Relaxed surfaces of BaCu9Al2 (I41/amd)

Miller indices refer to the conventional cell with roughly a = 10.4 Å, c = 6.7 Å. A slab's termination, or an adsorbate's site, needn't be the most stable one. Unless it was free, the lattice is the bulk crystal's, which may come from another functional.

A (101) slab with AlBa2Cu2 beyond the crystal's formula (Al9Ba6Cu38), relaxed in r2SCAN:
53
Lattice="8.0054 0 0 1.4148 7.8794 0 0 0 28.4673" pbc="T T F"
Ba 5.545 4.508 7.87
Cu 4.714 7.725 8.542
Al 2.779 2.278 8.617
Ba 9.35 7.833 8.945
Cu 4.974 1.486 9.198
Cu 2.332 4.559 9.157
Cu 7.986 4.932 10.089
Cu 6.38 6.916 10.081
Cu 3.965 6.106 10.34
Cu 1.175 2.736 10.5
Cu 6.665 2.81 10.498
Cu 2.772 0.782 10.698
Cu 4.052 3.371 10.752
Al 5.294 1.021 11.509
Al 1.987 5.036 11.468
Al 5.973 4.99 11.47
Cu 8.039 6.7 12.137
Cu 7.691 1.339 12.2
Cu 2.692 7.27 12.233
Cu 8.021 3.886 12.505
Cu 5.244 7.188 12.477
Cu 4.013 5.05 12.924
Cu 5.683 3.042 12.964
Ba 2.571 2.177 13.493
Cu 5.528 0.708 13.911
Cu 1.686 5.334 13.893
Al 9.299 7.778 14.234
Cu 7.493 2.343 14.574
Cu 3.65 6.969 14.556
Ba 6.607 5.5 14.974
Cu 5.165 2.627 15.543
Cu 3.496 4.636 15.504
Cu 3.935 0.49 15.99
Cu 1.157 3.791 15.962
Cu 6.486 0.407 16.235
Cu 1.139 0.978 16.331
Cu 1.487 6.338 16.267
Al 7.191 2.641 16.999
Al 3.206 2.687 16.997
Al 3.884 6.656 16.958
Cu 5.127 4.306 17.716
Cu 6.406 6.896 17.77
Cu 2.513 4.867 17.969
Cu 8.004 4.941 17.968
Cu 5.214 1.571 18.127
Cu 2.799 0.761 18.386
Cu 1.193 2.745 18.378
Cu 6.846 3.119 19.311
Cu 4.204 6.191 19.269
Ba 9.249 7.724 19.522
Al 6.399 5.399 19.851
Cu 5.879 7.831 19.925
Ba 3.634 3.169 20.598

A (101) slab with AlBa3Cu7 beyond the crystal's formula (Al7Ba6Cu34), relaxed in r2SCAN:
47
Lattice="8.0054 0 0 1.4148 7.8794 0 0 0 28.4673" pbc="T T F"
Ba 5.402 4.236 8.147
Ba 1.521 7.855 9.1
Cu 2.351 4.54 9.28
Cu 7.998 5.002 10.066
Cu 6.29 6.917 10.096
Cu 3.976 6.075 10.474
Cu 2.92 0.8 10.636
Cu 1.347 2.747 10.601
Cu 6.869 2.872 10.552
Cu 3.951 3.376 10.892
Al 5.305 1.155 11.22
Al 5.985 4.975 11.492
Al 1.953 5.097 11.549
Cu 8.01 6.765 12.095
Cu 7.681 1.313 12.189
Cu 2.753 7.314 12.264
Cu 5.315 7.229 12.45
Cu 8.049 3.916 12.556
Cu 5.682 3.04 12.928
Cu 4.021 5.113 12.991
Ba 2.596 2.151 13.517
Cu 5.566 0.707 13.771
Cu 1.692 5.33 13.957
Al 9.299 7.778 14.234
Cu 7.487 2.348 14.51
Cu 3.613 6.971 14.696
Ba 6.582 5.527 14.95
Cu 5.158 2.564 15.476
Cu 3.496 4.637 15.539
Cu 1.129 3.761 15.911
Cu 3.864 0.448 16.017
Cu 6.426 0.363 16.203
Cu 1.497 6.365 16.279
Cu 1.169 0.912 16.372
Al 7.226 2.58 16.918
Al 3.193 2.702 16.976
Al 3.873 6.522 17.248
Cu 5.228 4.301 17.575
Cu 6.259 6.877 17.831
Cu 2.309 4.805 17.915
Cu 7.831 4.93 17.866
Cu 5.203 1.602 17.993
Cu 2.888 0.761 18.371
Cu 1.18 2.676 18.401
Cu 6.827 3.137 19.188
Ba 9.072 7.701 19.367
Ba 3.776 3.441 20.32

A (101) slab with Ba5Cu7 beyond the crystal's formula (Al14Ba12Cu70), relaxed in r2SCAN:
96
Lattice="8.0054 0 0 -2.8296 15.7587 0 0 0 28.4673" pbc="T T F"
Ba 2.665 11.229 7.984
Ba 4.013 3.518 8.112
Ba -2.812 15.742 9.036
Ba -1.325 7.907 9.117
Cu 1.995 14.226 9.25
Cu 0.938 3.34 9.265
Cu -0.463 11.265 9.267
Cu 4.854 0.878 10.035
Cu 6.595 2.864 10.057
Cu 3.49 8.843 10.128
Cu 5.166 10.814 10.081
Cu 2.555 1.791 10.465
Cu 5.446 4.982 10.546
Cu 1.151 9.675 10.462
Cu 3.864 12.944 10.459
Cu -0.065 5.133 10.604
Cu 1.509 7.087 10.634
Cu -1.556 13.032 10.603
Cu 0.072 14.97 10.601
Cu 1.176 12.406 10.777
Cu 2.554 4.496 10.869
Al 3.896 6.711 11.212
Al 0.55 2.79 11.535
Al 4.583 2.855 11.466
Al -0.854 10.691 11.53
Al 3.135 10.805 11.475
Al 2.498 14.717 11.508
Cu 6.611 1.144 12.12
Cu 5.205 9.012 12.1
Cu 1.291 0.529 12.197
Cu 6.278 6.56 12.181
Cu 4.857 14.397 12.195
Cu -0.077 8.464 12.265
Cu 2.491 8.53 12.45
Cu 3.849 0.676 12.492
Cu 6.633 3.954 12.543
Cu 5.192 11.851 12.509
Cu 4.279 4.825 12.91
Cu 2.605 2.801 12.961
Cu 1.195 10.648 12.992
Cu 2.854 12.714 12.963
Ba 1.18 5.738 13.52
Ba -0.233 13.584 13.497
Cu 4.164 7.158 13.758
Cu 0.273 2.549 13.938
Cu -1.146 10.432 13.945
Cu 2.705 15.068 13.917
Al 7.884 0.101 14.234
Al 6.47 7.98 14.234
Cu 6.08 5.529 14.523
Cu 4.661 13.412 14.529
Cu 2.229 0.893 14.551
Cu 0.77 8.803 14.71
Ba 3.754 10.223 14.947
Ba 5.167 2.377 14.97
Cu 2.08 3.247 15.504
Cu 3.739 5.313 15.476
Cu 2.329 13.16 15.506
Cu 0.655 11.136 15.557
Cu -1.699 12.007 15.925
Cu -0.258 4.11 15.959
Cu 2.443 7.431 16.018
Cu 1.085 15.285 15.975
Cu 5.011 7.497 16.203
Cu 0.077 1.563 16.272
Cu -1.344 9.401 16.286
Cu -1.677 14.817 16.347
Cu 3.643 15.432 16.271
Cu -0.271 6.948 16.367
Al 5.788 5.27 16.938
Al 4.383 13.171 16.932
Al 2.436 1.244 16.96
Al 1.799 5.156 16.993
Al 0.351 13.105 17.001
Al 1.038 9.25 17.256
Cu 2.38 11.465 17.598
Cu 3.758 3.555 17.691
Cu 3.425 8.874 17.833
Cu 4.862 0.991 17.867
Cu 6.49 2.929 17.864
Cu 4.998 10.828 17.863
Cu -0.512 10.979 17.921
Cu 1.07 3.017 18.009
Cu 3.783 6.286 18.005
Cu 2.379 14.17 18.002
Cu 1.444 7.118 18.339
Cu -0.232 5.147 18.386
Cu -1.661 13.097 18.41
Cu 0.08 15.083 18.432
Cu 2.939 1.735 19.218
Cu 5.397 4.696 19.2
Cu 3.996 12.621 19.203
Ba 7.746 0.219 19.431
Ba 6.258 8.054 19.35
Ba 0.92 12.443 20.356
Ba 2.269 4.732 20.483

A (101) slab with AlBa3Cu9 beyond the crystal's formula (Al7Ba6Cu36), relaxed in r2SCAN:
49
Lattice="8.0054 0 0 1.4148 7.8794 0 0 0 28.4673" pbc="T T F"
Ba 5.492 4.593 7.969
Ba 0.008 0.006 9.051
Cu 4.826 1.532 9.25
Cu 2.361 4.479 9.25
Cu 8.001 4.947 10.058
Cu 6.283 7 10.058
Cu 6.688 2.829 10.454
Cu 3.967 6.082 10.454
Cu 2.903 0.773 10.595
Cu 1.274 2.72 10.595
Cu 4.025 3.367 10.766
Al 5.329 1.048 11.511
Al 5.986 5.007 11.452
Al 1.973 5.06 11.511
Cu 8.03 6.717 12.116
Cu 7.69 1.362 12.196
Cu 2.7 7.328 12.196
Cu 8.016 3.912 12.493
Cu 5.267 7.199 12.493
Cu 5.698 3.058 12.949
Cu 4.017 5.068 12.949
Ba 2.591 2.167 13.493
Cu 5.539 0.708 13.92
Cu 1.675 5.327 13.92
Al 9.299 7.778 14.234
Cu 7.503 2.351 14.548
Cu 3.64 6.969 14.548
Ba 6.588 5.51 14.974
Cu 5.161 2.609 15.518
Cu 3.48 4.619 15.518
Cu 3.911 0.478 15.974
Cu 1.162 3.765 15.974
Cu 6.479 0.349 16.271
Cu 1.488 6.315 16.271
Cu 1.148 0.96 16.352
Al 7.205 2.617 16.957
Al 3.192 2.67 17.015
Al 3.849 6.629 16.957
Cu 5.153 4.31 17.701
Cu 7.905 4.957 17.873
Cu 6.276 6.904 17.873
Cu 5.212 1.595 18.013
Cu 2.491 4.848 18.013
Cu 2.895 0.677 18.41
Cu 1.178 2.73 18.41
Cu 6.817 3.198 19.218
Cu 4.352 6.145 19.218
Ba 9.171 7.671 19.416
Ba 3.687 3.084 20.498
